Relaxed structures: P-3m1 MgBr2(0001) on P42/mnm SnO2(110)

7 cells of MgBr2(0001) on 4 of SnO2(110), with [1-100] along [001]; the film is strained by +0.4% and −3.2% in the plane and +1.2% along its normal. The learned potential PET-MAD placed the film on the substrate, for up to three pairs of terminations. DFT then relaxed up to 6 Å on each side of the interface, with the rest of the substrate held and the rest of the film rigid, and the same atoms of each slab alone.

The interface (42 Br, 21 Mg, 96 O and 48 Sn atoms), relaxed in r2SCAN+rVV10:
207
Lattice="-6.4097 0 0 -3.2048 -13.4405 0 0 0 51.2" pbc="T T F"
O -6.411 -6.72 6.709
O -3.206 -6.72 6.709
O -3.206 0 6.709
O -0.001 0 6.709
O -8.012 -11.33 7.882
O -4.807 -11.33 7.882
O -8.013 -8.841 7.879
O -4.808 -8.841 7.879
Sn -4.808 -6.724 7.874
Sn -1.603 -6.724 7.874
O -4.807 -4.609 7.882
O -1.602 -4.609 7.882
O -4.808 -2.12 7.879
O -1.603 -2.12 7.879
Sn -4.808 -0.004 7.874
Sn -1.603 -0.004 7.874
Sn -6.411 -10.085 8.144
Sn -3.206 -10.085 8.144
Sn -6.411 -3.365 8.144
Sn -3.206 -3.365 8.144
O -6.408 -6.724 9.322
O -3.203 -6.724 9.322
O -6.408 -0.004 9.322
O -3.203 -0.004 9.322
O -6.41 -10.081 10.137
O -3.205 -10.081 10.137
O -6.41 -3.361 10.137
O -3.205 -3.361 10.137
O -8.012 -12.128 11.415
O -4.807 -12.128 11.415
O -8.012 -8.038 11.416
O -4.807 -8.038 11.416
Sn -6.41 -6.723 11.368
Sn -3.205 -6.723 11.368
O -4.807 -5.407 11.415
O -1.602 -5.407 11.415
O -4.807 -1.317 11.416
O -1.603 -1.317 11.416
Sn -3.205 -0.002 11.368
Sn 0 -0.002 11.368
Sn -8.012 -10.083 11.457
Sn -4.808 -10.083 11.457
Sn -4.808 -3.363 11.457
Sn -1.603 -3.363 11.457
O -6.41 -10.08 12.714
O -3.205 -10.08 12.714
O -6.41 -3.36 12.714
O -3.205 -3.36 12.714
O -6.41 -6.72 13.462
O -3.205 -6.72 13.462
O -3.205 0 13.462
O 0 0 13.462
O -8.012 -11.386 14.768
O -4.807 -11.386 14.768
Sn -6.41 -10.08 14.768
Sn -3.205 -10.08 14.768
O -8.012 -8.774 14.768
O -4.807 -8.774 14.768
Sn -4.807 -6.72 14.768
Sn -1.602 -6.72 14.768
O -4.807 -4.666 14.768
O -1.602 -4.666 14.768
Sn -6.41 -3.36 14.768
Sn -3.205 -3.36 14.768
O -4.807 -2.054 14.768
O -1.602 -2.054 14.768
Sn -4.807 0 14.768
Sn -1.602 0 14.768
O -6.41 -6.72 16.074
O -3.205 -6.72 16.074
O -3.205 0 16.074
O 0 0 16.074
O -6.41 -10.08 16.822
O -3.205 -10.08 16.822
O -6.41 -3.36 16.822
O -3.205 -3.36 16.822
O -8.012 -12.134 18.128
O -4.807 -12.134 18.128
Sn -8.012 -10.08 18.128
Sn -4.807 -10.08 18.128
O -8.012 -8.026 18.128
O -4.807 -8.026 18.128
Sn -6.41 -6.72 18.128
Sn -3.205 -6.72 18.128
O -4.807 -5.414 18.128
O -1.602 -5.414 18.128
Sn -4.807 -3.36 18.128
Sn -1.602 -3.36 18.128
O -4.807 -1.306 18.128
O -1.602 -1.306 18.128
Sn -3.205 0 18.128
Sn 0 0 18.128
O -6.41 -10.08 19.434
O -3.205 -10.08 19.434
O -6.41 -3.36 19.434
O -3.205 -3.36 19.434
O -6.41 -6.72 20.182
O -3.205 -6.72 20.182
O -3.205 0 20.182
O 0 0 20.182
Sn -4.807 -6.719 21.443
Sn -1.602 -6.721 21.443
Sn -4.807 0.001 21.443
Sn -1.602 -0.001 21.443
O -8.012 -11.397 21.482
O -4.807 -11.398 21.479
Sn -6.409 -10.08 21.525
Sn -3.206 -10.08 21.525
O -8.012 -8.764 21.481
O -4.807 -8.762 21.478
O -4.808 -4.677 21.479
O -1.603 -4.678 21.481
Sn -6.41 -3.36 21.525
Sn -3.205 -3.36 21.525
O -4.807 -2.042 21.481
O -1.603 -2.043 21.478
O -6.409 -6.72 22.769
O -3.205 -6.72 22.769
O -3.204 0 22.769
O 0 0 22.768
O -6.404 -10.079 23.562
O -3.21 -10.079 23.563
O -6.41 -3.359 23.562
O -3.205 -3.36 23.563
Sn -6.409 -6.719 24.759
Sn -3.205 -6.719 24.759
Sn -3.204 0.001 24.759
Sn -0.001 0.001 24.759
O -8.012 -12.19 24.981
O -4.807 -12.192 25.01
Sn -8.012 -10.079 24.997
Sn -4.807 -10.079 25.012
O -8.012 -7.969 24.981
O -4.807 -7.966 25.013
O -4.807 -5.468 24.98
O -1.602 -5.473 25.013
Sn -4.807 -3.358 25.004
Sn -1.603 -3.36 25.005
O -4.807 -1.244 25.012
O -1.602 -1.25 24.982
O -6.417 -10.08 26.172
O -3.197 -10.08 26.173
O -6.409 -3.36 26.172
O -3.206 -3.359 26.172
Br -8.021 -11.973 28.714
Br -8.021 -8.112 28.711
Br -4.816 -6.208 28.677
Br -1.612 -0.436 28.674
Br -4.823 -10.04 28.812
Br -1.616 -4.306 28.771
Br -4.82 -2.337 28.765
Mg -2.675 -10.043 30.245
Mg -5.883 -4.27 30.241
Mg -2.678 -2.374 30.242
Mg -5.882 -11.956 30.259
Mg -5.881 -8.128 30.26
Mg -2.665 -6.204 30.259
Mg -5.869 -0.44 30.257
Br -3.727 -11.98 31.774
Br -6.962 -10.042 31.784
Br -3.725 -8.104 31.774
Br -6.917 -6.208 31.771
Br -3.748 -4.293 31.772
Br -6.951 -2.35 31.771
Br -3.712 -0.436 31.771
Br -7.954 -11.962 35.051
Br -4.749 -10.042 35.051
Br -7.954 -8.121 35.051
Br -4.749 -6.201 35.051
Br -1.545 -4.281 35.051
Br -4.749 -2.361 35.051
Br -1.545 -0.441 35.051
Mg -5.811 -11.961 36.57
Mg -2.606 -10.041 36.57
Mg -5.811 -8.121 36.57
Mg -2.606 -6.201 36.57
Mg -5.811 -4.281 36.57
Mg -2.606 -2.361 36.57
Mg -5.811 -0.441 36.57
Br -3.667 -11.962 38.088
Br -6.872 -10.042 38.088
Br -3.667 -8.121 38.088
Br -6.872 -6.201 38.088
Br -3.667 -4.281 38.088
Br -6.872 -2.361 38.088
Br -3.667 -0.441 38.088
Br -7.921 -11.967 41.396
Br -4.716 -10.047 41.396
Br -7.921 -8.127 41.396
Br -4.716 -6.207 41.396
Br -1.511 -4.287 41.396
Br -4.716 -2.367 41.396
Br -1.511 -0.447 41.396
Mg -5.775 -11.966 42.913
Mg -2.57 -10.046 42.913
Mg -5.775 -8.126 42.913
Mg -2.57 -6.206 42.913
Mg -5.775 -4.286 42.913
Mg -2.57 -2.366 42.913
Mg -5.775 -0.446 42.913
Br -3.625 -11.966 44.437
Br -6.83 -10.046 44.437
Br -3.625 -8.126 44.437
Br -6.83 -6.206 44.437
Br -3.625 -4.286 44.437
Br -6.83 -2.366 44.437
Br -3.625 -0.446 44.437

The strained slab of P-3m1 MgBr2(0001) alone (42 Br and 21 Mg atoms), relaxed in r2SCAN+rVV10:
63
Lattice="-6.4097 0 0 -3.2048 -13.4405 0 0 0 28.8" pbc="T T F"
Br -8.037 -11.957 6.539
Br -4.832 -10.038 6.541
Br -8.035 -8.116 6.539
Br -4.829 -6.198 6.543
Br -1.625 -4.274 6.544
Br -4.829 -2.356 6.542
Br -1.628 -0.437 6.541
Mg -5.891 -11.954 8.064
Mg -2.685 -10.034 8.064
Mg -5.89 -8.114 8.065
Mg -2.682 -6.192 8.066
Mg -5.887 -4.273 8.066
Mg -2.684 -2.353 8.067
Mg -5.889 -0.433 8.063
Br -3.742 -11.957 9.58
Br -6.946 -10.037 9.582
Br -3.741 -8.118 9.58
Br -6.943 -6.196 9.581
Br -3.738 -4.276 9.583
Br -6.943 -2.355 9.582
Br -3.741 -0.436 9.582
Br -7.963 -11.956 12.876
Br -4.758 -10.036 12.876
Br -7.963 -8.115 12.876
Br -4.758 -6.195 12.876
Br -1.553 -4.275 12.876
Br -4.758 -2.355 12.876
Br -1.553 -0.435 12.876
Mg -5.819 -11.955 14.394
Mg -2.615 -10.035 14.394
Mg -5.819 -8.115 14.394
Mg -2.615 -6.195 14.394
Mg -5.819 -4.275 14.394
Mg -2.615 -2.355 14.394
Mg -5.819 -0.435 14.394
Br -3.676 -11.956 15.912
Br -6.881 -10.036 15.912
Br -3.676 -8.115 15.912
Br -6.881 -6.195 15.912
Br -3.676 -4.275 15.912
Br -6.881 -2.355 15.912
Br -3.676 -0.435 15.912
Br -7.929 -11.961 19.221
Br -4.724 -10.041 19.221
Br -7.929 -8.121 19.221
Br -4.724 -6.201 19.221
Br -1.52 -4.281 19.221
Br -4.724 -2.361 19.221
Br -1.52 -0.441 19.221
Mg -5.784 -11.96 20.738
Mg -2.579 -10.04 20.738
Mg -5.784 -8.12 20.738
Mg -2.579 -6.2 20.738
Mg -5.784 -4.28 20.738
Mg -2.579 -2.36 20.738
Mg -5.784 -0.44 20.738
Br -3.634 -11.96 22.261
Br -6.838 -10.04 22.261
Br -3.634 -8.12 22.261
Br -6.838 -6.2 22.261
Br -3.634 -4.28 22.261
Br -6.838 -2.36 22.261
Br -3.634 -0.44 22.261
